Relaxed structures: amorphous Sc0.7Sn0.3O1.65 on 4H-SiC

The learned potential PET-MAD made the insulator by melting and quenching. DFT then relaxed each cell, the stacks only partly.

A periodic stack with two interfaces, and hydrogen caps where the channel is cut (C120H24O73Sc26Si120Sn11), relaxed in r2SCAN:
374
Lattice="9.2284 5.328 0 -9.2284 5.328 0 0 0 45.9863" pbc="T T T"
Si -9.197 5.313 -0.001
Si -0.018 5.344 0.027
Si 6.158 5.331 0.003
Si -1.51 8 0.028
Si 1.548 7.996 0.011
C -6.14 7.089 0.546
C -3.058 1.765 0.646
C 0.016 1.755 0.634
C -4.601 4.427 0.572
C -1.55 4.416 0.604
C 1.534 4.418 0.622
C 4.624 4.414 0.62
C 7.703 4.447 0.624
C -3.058 7.093 0.634
C 3.085 7.065 0.605
C 0.017 7.106 0.661
C 1.549 9.751 0.651
Si -3.072 1.779 2.512
Si 0.003 1.776 2.507
Si -7.688 4.442 2.511
Si -4.611 4.444 2.475
Si -1.546 4.438 2.494
Si 1.539 4.438 2.504
Si 4.615 4.437 2.502
Si 7.693 4.447 2.507
Si -6.149 7.104 2.467
Si -3.075 7.104 2.502
Si 0.004 7.109 2.521
Si 3.077 7.098 2.497
C -1.538 0.888 3.142
C 1.538 0.888 3.142
C -6.152 3.552 3.142
C -3.076 3.552 3.142
C 0 3.552 3.142
C 3.076 3.552 3.142
C 6.152 3.552 3.142
C -4.614 6.216 3.142
C -1.538 6.216 3.142
C 1.538 6.216 3.142
C 4.614 6.216 3.142
C 0 8.88 3.142
Si -1.538 0.888 5.036
Si 1.538 0.888 5.036
Si -6.152 3.552 5.036
Si -3.076 3.552 5.036
Si 0 3.552 5.036
Si 3.076 3.552 5.036
Si 6.152 3.552 5.036
Si -4.614 6.216 5.036
Si -1.538 6.216 5.036
Si 1.538 6.216 5.036
Si 4.614 6.216 5.036
Si 0 8.88 5.036
C -3.076 1.776 5.666
C 0 1.776 5.666
C 3.076 1.776 5.666
C -7.69 4.44 5.666
C -4.614 4.44 5.666
C -1.538 4.44 5.666
C 1.538 4.44 5.666
C 4.614 4.44 5.666
C 7.69 4.44 5.666
C -3.076 7.104 5.666
C 0 7.104 5.666
C 3.076 7.104 5.666
Si -3.076 1.776 7.554
Si 0 1.776 7.554
Si 3.076 1.776 7.554
Si -7.69 4.44 7.554
Si -4.614 4.44 7.554
Si -1.538 4.44 7.554
Si 1.538 4.44 7.554
Si 4.614 4.44 7.554
Si 7.69 4.44 7.554
Si -3.076 7.104 7.554
Si 0 7.104 7.554
Si 3.076 7.104 7.554
C 0 0 8.178
C -4.614 2.664 8.178
C -1.538 2.664 8.178
C 1.538 2.664 8.178
C 4.614 2.664 8.178
C -6.152 5.328 8.178
C -3.076 5.328 8.178
C 0 5.328 8.178
C 3.076 5.328 8.178
C 6.152 5.328 8.178
C -1.538 7.992 8.178
C 1.538 7.992 8.178
Si 0 0 10.071
Si -4.614 2.664 10.071
Si -1.538 2.664 10.071
Si 1.538 2.664 10.071
Si 4.614 2.664 10.071
Si -6.152 5.328 10.071
Si -3.076 5.328 10.071
Si 0 5.328 10.071
Si 3.076 5.328 10.071
Si 6.152 5.328 10.071
Si -1.538 7.992 10.071
Si 1.538 7.992 10.071
C -3.076 1.776 10.702
C 0 1.776 10.702
C 3.076 1.776 10.702
C -7.69 4.44 10.702
C -4.614 4.44 10.702
C -1.538 4.44 10.702
C 1.538 4.44 10.702
C 4.614 4.44 10.702
C 7.69 4.44 10.702
C -3.076 7.104 10.702
C 0 7.104 10.702
C 3.076 7.104 10.702
H -3.076 1.776 11.772
H 0 1.776 11.772
H 3.076 1.776 11.772
H -7.69 4.44 11.772
H -4.614 4.44 11.772
H -1.538 4.44 11.772
H 1.538 4.44 11.772
H 4.614 4.44 11.772
H 7.69 4.44 11.772
H -3.076 7.104 11.772
H 0 7.104 11.772
H 3.076 7.104 11.772
H -3.076 1.776 15.632
H 0 1.776 15.632
H 3.076 1.776 15.632
H -7.69 4.44 15.632
H -4.614 4.44 15.632
H -1.538 4.44 15.632
H 1.538 4.44 15.632
H 4.614 4.44 15.632
H 7.69 4.44 15.632
H -3.076 7.104 15.632
H 0 7.104 15.632
H 3.076 7.104 15.632
C -3.076 1.776 16.702
C 0 1.776 16.702
C 3.076 1.776 16.702
C -7.69 4.44 16.702
C -4.614 4.44 16.702
C -1.538 4.44 16.702
C 1.538 4.44 16.702
C 4.614 4.44 16.702
C 7.69 4.44 16.702
C -3.076 7.104 16.702
C 0 7.104 16.702
C 3.076 7.104 16.702
Si 0 0 17.333
Si -4.614 2.664 17.333
Si -1.538 2.664 17.333
Si 1.538 2.664 17.333
Si 4.614 2.664 17.333
Si -6.152 5.328 17.333
Si -3.076 5.328 17.333
Si 0 5.328 17.333
Si 3.076 5.328 17.333
Si 6.152 5.328 17.333
Si -1.538 7.992 17.333
Si 1.538 7.992 17.333
C 0 0 19.227
C -4.614 2.664 19.227
C -1.538 2.664 19.227
C 1.538 2.664 19.227
C 4.614 2.664 19.227
C -6.152 5.328 19.227
C -3.076 5.328 19.227
C 0 5.328 19.227
C 3.076 5.328 19.227
C 6.152 5.328 19.227
C -1.538 7.992 19.227
C 1.538 7.992 19.227
Si -3.076 1.776 19.85
Si 0 1.776 19.85
Si 3.076 1.776 19.85
Si -7.69 4.44 19.85
Si -4.614 4.44 19.85
Si -1.538 4.44 19.85
Si 1.538 4.44 19.85
Si 4.614 4.44 19.85
Si 7.69 4.44 19.85
Si -3.076 7.104 19.85
Si 0 7.104 19.85
Si 3.076 7.104 19.85
C -3.076 1.776 21.738
C 0 1.776 21.738
C 3.076 1.776 21.738
C -7.69 4.44 21.738
C -4.614 4.44 21.738
C -1.538 4.44 21.738
C 1.538 4.44 21.738
C 4.614 4.44 21.738
C 7.69 4.44 21.738
C -3.076 7.104 21.738
C 0 7.104 21.738
C 3.076 7.104 21.738
Si -1.538 0.888 22.369
Si 1.538 0.888 22.369
Si -6.152 3.552 22.369
Si -3.076 3.552 22.369
Si 0 3.552 22.369
Si 3.076 3.552 22.369
Si 6.152 3.552 22.369
Si -4.614 6.216 22.369
Si -1.538 6.216 22.369
Si 1.538 6.216 22.369
Si 4.614 6.216 22.369
Si 0 8.88 22.369
C -1.538 0.888 24.262
C 1.538 0.888 24.262
C -6.152 3.552 24.262
C -3.076 3.552 24.262
C 0 3.552 24.262
C 3.076 3.552 24.262
C 6.152 3.552 24.262
C -4.614 6.216 24.262
C -1.538 6.216 24.262
C 1.538 6.216 24.262
C 4.614 6.216 24.262
C 0 8.88 24.262
Si -3.071 1.784 24.892
Si 0.003 1.784 24.909
Si 3.07 1.782 24.912
Si -7.692 4.449 24.92
Si -1.534 4.448 24.918
Si 1.532 4.44 24.908
Si 4.614 4.437 24.896
Si 7.685 4.447 24.897
Si -4.621 4.451 24.909
Si -3.079 7.11 24.921
Si -0.003 7.109 24.909
Si 3.077 7.112 24.903
C -3.064 1.794 26.752
C 0.003 1.789 26.788
C 3.048 1.781 26.785
C 1.521 4.438 26.794
C 4.602 4.422 26.76
C -7.71 4.451 26.809
C -4.639 4.46 26.784
C -1.523 4.451 26.804
C 7.658 4.451 26.762
C -3.089 7.108 26.815
C -0.013 7.116 26.788
C 3.079 7.112 26.783
Si -0.045 0.026 27.445
Si -4.598 2.696 27.387
Si -1.528 2.68 27.445
Si 3.073 5.327 27.383
Si 6.114 5.362 27.398
Si -1.551 8.028 27.422
Si 1.534 8.016 27.447
Si 1.527 2.678 27.47
Si 4.579 2.664 27.476
Si -3.083 5.338 27.461
Si -6.177 5.362 27.486
Si 0.008 5.366 27.472
O -4.468 2.675 29.008
O -3.058 5.199 29.049
O 3.074 5.28 28.995
O 5.969 5.408 29.009
O 8.992 5.408 29.032
O 4.475 2.595 29.08
O -1.497 2.675 29.079
O 1.519 2.684 29.144
O -6.228 5.432 29.101
O 0.151 5.44 29.12
O 1.527 7.977 29.056
O -1.498 8.11 29.058
Sc -2.941 3.63 30.229
Sc 4.241 6.446 30.214
Sn -6.069 6.999 30.35
Sn 0.07 7.309 30.285
Sc 6.974 4.306 30.425
Sc 1.659 4.548 30.449
Sc -0.236 1.437 30.517
O 2.488 6.194 31.305
O 3.062 3.406 31.461
O 5.521 5.459 31.506
O -3.184 8.34 31.549
O 1.471 1.313 31.588
O -4.48 2.717 31.604
O 8.448 5.065 31.553
O -1.702 2.442 31.719
O -2.561 4.997 31.757
O -4.928 6.194 31.784
O 0.431 4.128 31.979
Sc -3.077 6.774 32.58
Sc 4.513 4.02 32.733
Sc -4.972 4.457 32.712
Sn 6.094 6.855 32.855
Sc 2.603 7.103 33.048
O 2.374 9.103 32.966
Sn -1.306 4.188 33.076
Sc 0.567 10.166 33.122
Sc 1.532 2.753 33.276
O 4.332 6.083 33.684
O -3.181 3.285 33.84
O 7.364 5.922 34.092
O 3.048 3.743 34.191
O -1.646 6 34.164
O -3.469 8.232 34.156
O 1.02 1.025 34.333
O -0.418 8.801 34.32
O -0.215 3.28 34.41
O -4.442 5.408 34.42
O 1.658 6.33 34.565
Sn 7.045 4.223 35.159
Sc 3.451 5.328 35.415
Sc -3.159 6.532 35.496
Sc 0.023 7.028 35.456
Sc -0.437 1.646 35.619
Sc -4.083 3.573 35.615
O 3.68 7.677 36.056
O 5.389 4.982 36.216
O -2.483 2.409 36.416
O -1.895 7.914 36.449
O 8.101 5.277 36.636
O -3.301 5.016 36.798
O -0.384 5.471 36.873
O 0.91 8.031 37.118
O 0.134 2.857 37.26
O 2.586 5.374 37.311
Sn -1.655 3.989 37.358
Sc 6.232 6.099 37.72
Sn 2.728 7.339 37.785
Sc -0.83 8.934 37.892
Sc 0.973 4.524 38.039
O 4.645 7.122 38.667
O 7.157 4.949 39.103
O -2.087 3.527 39.161
O 2.263 7.535 39.711
O -0.798 8.085 39.659
O 0.234 5.2 39.753
Sc 4.361 7.746 40.611
Sn 0.501 6.998 40.722
Sc -1.487 4.212 40.862
Sc -1.502 9.618 40.946
O -3.217 3.219 41.542
O -1.383 6.093 41.748
O 0.211 8.722 41.897
O -0.068 3.337 42.031
O -7.801 6.033 41.975
O -3.016 8.588 42.012
O 3.123 8.59 42.023
O 1.664 6.046 42.086
O 7.654 6.054 42.079
O 4.617 6.188 42.056
Sn 0.013 1.584 43.008
Sc -3.018 1.915 43.002
Sn 1.691 9.677 42.96
Sc 4.942 4.373 43.129
Sn -2.443 6.987 43.142
Sc 1.073 4.519 43.181
Sc 3.055 7.009 43.228
O -1.49 2.459 44.339
O 1.362 2.721 44.301
O 3.067 5.13 44.297
O -6.242 5.197 44.294
O -9.071 5.319 44.349
O -3.048 5.461 44.277
O -4.396 8.033 44.294
O -0.066 5.409 44.414
O 6.073 5.382 44.358
O 4.671 7.798 44.356
O 1.646 8.039 44.365
O -1.435 8.057 44.408
Si 1.525 2.651 45.939
Si -6.159 5.296 45.887
Si -3.067 5.347 45.909
Si -4.572 7.974 45.926
Si -1.518 2.632 45.973
Si 3.08 5.27 45.973
Si 4.637 7.967 45.967
